Relaxed crystal structures

RbMo3Te3 (P63/m), relaxed in r2SCAN+rVV10:
{"group": "P6_3/m", "cell": {"a": 9.86, "c": 4.589}, "sites": [["Rb", "2c", "1/3", "2/3", 0.25], ["Mo", "6h", 0.0261, 0.1658, 0.25], ["Te", "6h", 0.3549, 0.2993, 0.25]]}

TlMo3Se3 (P63/m), relaxed in r2SCAN+rVV10:
{"group": "P6_3/m", "cell": {"a": 8.983, "c": 4.483}, "sites": [["Tl", "2c", "1/3", "2/3", 0.25], ["Mo", "6h", 0.0323, 0.1831, 0.25], ["Se", "6h", 0.3658, 0.2997, 0.25]]}

Mo3TeSe3 (R-3), relaxed in r2SCAN+rVV10:
{"group": "R-3", "cell": {"a": 9.841, "c": 11.051}, "sites": [["Mo", "18f", 0.0149, 0.1631, 0.397], ["Se", "18f", 0.3181, 0.2878, 0.4149], ["Te", "6c", 0, 0, 0.1919]]}

Mo3TeS3 (R-3), relaxed in r2SCAN+rVV10:
{"group": "R-3", "cell": {"a": 9.465, "c": 10.6}, "sites": [["Mo", "18f", 0.0138, 0.1736, 0.3884], ["S", "18f", 0.3075, 0.2804, 0.4151], ["Te", "6c", 0, 0, 0.1778]]}

Mo3SeS3 (R-3), relaxed in r2SCAN+rVV10:
{"group": "R-3", "cell": {"a": 9.323, "c": 10.673}, "sites": [["Mo", "18f", 0.0147, 0.1744, 0.388], ["S", "18f", 0.3123, 0.2836, 0.4172], ["Se", "6c", 0, 0, 0.1986]]}

Mo3Se3S (R-3), relaxed in r2SCAN+rVV10:
{"group": "R-3", "cell": {"a": 9.456, "c": 11.402}, "sites": [["Mo", "18f", 0.0177, 0.1693, 0.3964], ["Se", "18f", 0.3314, 0.2961, 0.4194], ["S", "6c", 0, 0, 0.233]]}

Mo3SbS3 (R-3), relaxed in r2SCAN+rVV10:
{"group": "R-3", "cell": {"a": 9.748, "c": 9.716}, "sites": [["Mo", "18f", 0.0169, 0.1718, 0.381], ["S", "18f", 0.3016, 0.2693, 0.4079], ["Sb", "6c", 0, 0, 0.1472]]}

Mo3SeS3 (R-3), relaxed in r2SCAN:
{"group": "R-3", "cell": {"a": 9.369, "c": 10.757}, "sites": [["Mo", "18f", 0.0137, 0.1734, 0.3886], ["S", "18f", 0.3101, 0.2838, 0.4173], ["Se", "6c", 0, 0, 0.2012]]}

TlMo3S3 (P63/m), relaxed in r2SCAN+rVV10:
{"group": "P6_3/m", "cell": {"a": 8.666, "c": 4.42}, "sites": [["Tl", "2c", "1/3", "2/3", 0.25], ["Mo", "6h", 0.0356, 0.191, 0.25], ["S", "6h", 0.3608, 0.2911, 0.25]]}
